Relaxed point defects in BaAgLiSnS4 (I-4)

Each is one defect in a periodic cell, named by the atoms that it adds and removes. Nearby atoms may have rearranged, and its site needn't be the most stable one. Unless it was free, the lattice is the bulk crystal's, which may come from another functional.

One S vacancy (Ag6Ba6Li6S23Sn6, charge +2), loosely relaxed in r2SCAN+rVV10:
47
Lattice="-6.8457 0 8.2006 -6.8457 0 -8.2006 -3.4229 -10.2686 -4.1003" pbc="T T T"
Ba -6.819 -6.831 -8.153
S -8.914 -4.833 -6.865
S -11.576 -8.762 -6.776
Ag -6.81 -3.471 -6.228
Ag -13.827 -10.181 -6.086
Li -10.166 -6.807 -6.109
Ag -6.748 -10.186 -6.046
S -8.258 -1.374 -5.554
S -8.203 -8.166 -5.459
S -5.368 -5.494 -5.476
S -12.26 -5.593 -5.434
Ba -10.301 -3.478 -4.155
Sn -13.713 -6.897 -4.054
Sn -6.801 -6.806 -4.071
Ba -10.168 -10.182 -3.988
Sn -7.433 -0.507 -3.572
S -5.429 -8.253 -2.69
S -8.161 -5.398 -2.708
S -12.356 -1.458 -2.744
S -5.452 -1.35 -2.682
S -12.466 -8.336 -2.604
S -15.095 -5.541 -2.622
Ag -3.555 -6.69 -2.421
Li -6.851 -10.256 -2.057
Li -13.735 -3.422 -2.108
Ag -10.285 -6.861 -1.957
Li -6.821 -3.422 -1.962
S -8.8 -8.899 -1.367
S -11.69 -4.744 -1.44
S -4.9 -4.707 -1.382
S -2.048 -2.068 -1.44
S -8.799 -1.937 -1.437
Sn -10.286 -3.376 -0.076
Ba -6.845 -6.816 0.018
Sn -3.441 -3.414 -0.02
S -11.539 -8.809 1.336
S -8.924 -4.762 1.305
S -11.631 -1.942 1.316
S -4.727 -1.994 1.401
Li -9.991 -0.237 1.75
Li -10.24 -6.791 1.987
Ag -6.765 -3.503 2.053
S -8.336 -8.141 2.747
S -8.174 -1.408 2.705
Ba -10.257 -3.382 4.07
Sn -6.811 -0.004 4.076
Ba -6.897 -0.007 8.103

One S vacancy (Ag6Ba6Li6S23Sn6), loosely relaxed in r2SCAN+rVV10:
47
Lattice="-6.8457 0 8.2006 -6.8457 0 -8.2006 -3.4229 -10.2686 -4.1003" pbc="T T T"
Sn -9.929 -9.905 -8.51
Ba -6.895 -6.87 -8.151
S -11.544 -8.827 -6.902
S -9.009 -4.894 -6.812
Ag -13.586 -10.236 -6.33
Li -10.34 -6.856 -6.097
Ag -6.942 -3.4 -5.937
S -8.273 -8.141 -5.462
S -5.453 -5.481 -5.469
S -8.177 -1.258 -5.416
S -12.315 -5.531 -5.309
Ba -10.24 -10.263 -4.191
Sn -6.874 -6.816 -4.069
Ba -10.218 -3.39 -4.097
Ba -3.457 -3.389 -4.064
Sn -13.767 -6.948 -4.038
S -5.511 -1.306 -2.804
S -5.492 -8.262 -2.715
S -8.164 -5.392 -2.663
S -12.312 -1.403 -2.72
S -12.454 -8.367 -2.625
S -15.146 -5.602 -2.595
Ag -3.594 -6.769 -2.284
Ag -3.426 -0.043 -2.27
Li -13.676 -3.462 -2.102
Li -6.836 -3.314 -2.138
Ag -10.306 -6.831 -1.928
S -8.852 -8.9 -1.393
S -4.936 -4.662 -1.368
S -1.938 -2.175 -1.405
S -8.844 -2.086 -1.364
S -11.723 -4.767 -1.345
Sn -10.242 -10.266 -0.008
Sn -10.266 -3.417 0.02
Sn -3.428 -3.412 0.003
Ba -0.069 -0.082 -0.002
Ba -6.831 -6.833 0.06
S -11.631 -8.884 1.385
S -8.956 -4.851 1.418
S -11.598 -1.974 1.4
S -4.722 -1.962 1.392
Li -10.068 -0.21 1.9
Li -10.281 -6.842 2.083
Ag -6.78 -3.473 2.121
Li -3.361 -0.034 2.151
S -8.325 -8.238 2.744
S -8.191 -1.405 2.726

One S vacancy (Ag6Ba6Li6S23Sn6, charge +1, atomic moments summing to 0.6 μB), relaxed in r2SCAN+rVV10:
47
Lattice="-6.8457 0 8.2006 -6.8457 0 -8.2006 -3.4229 -10.2686 -4.1003" pbc="T T T"
Sn -10.137 -10.045 -8.349
Ba -6.856 -6.832 -8.138
S -11.622 -8.855 -6.814
S -8.993 -4.885 -6.825
Ag -13.664 -10.239 -6.189
Li -10.314 -6.858 -6.055
Ag -6.935 -3.447 -5.989
S -8.259 -8.163 -5.462
S -5.427 -5.488 -5.465
S -8.193 -1.298 -5.481
S -12.296 -5.539 -5.336
Sn -6.865 -6.815 -4.074
Ba -10.25 -3.409 -4.098
Ba -3.429 -3.398 -4.093
Sn -13.734 -6.943 -4.045
S -5.483 -1.317 -2.801
S -5.477 -8.253 -2.698
S -8.175 -5.392 -2.683
S -12.314 -1.411 -2.696
S -12.447 -8.368 -2.617
S -15.138 -5.613 -2.612
Ag -3.603 -6.725 -2.339
Ag -3.409 -0.014 -2.25
Li -6.856 -3.309 -2.152
Li -13.707 -3.482 -2.092
Ag -10.299 -6.834 -1.936
S -8.829 -8.892 -1.371
S -11.714 -4.754 -1.361
S -4.938 -4.635 -1.396
S -1.961 -2.159 -1.423
S -8.863 -2.043 -1.38
Sn -10.223 -10.26 0.005
Ba -6.836 -6.78 0.03
Sn -10.285 -3.39 0.011
Sn -3.424 -3.413 -0.009
Ba -0.076 -0.072 -0.049
Ba -6.784 -0.011 -0.013
S -11.607 -8.862 1.381
S -8.945 -4.816 1.392
S -4.707 -1.977 1.405
S -11.616 -1.947 1.4
Li -10.018 -0.238 1.877
Li -10.271 -6.822 2.034
Ag -6.77 -3.483 2.117
Li -3.375 -0.024 2.121
S -8.272 -8.233 2.694
S -8.158 -1.414 2.746
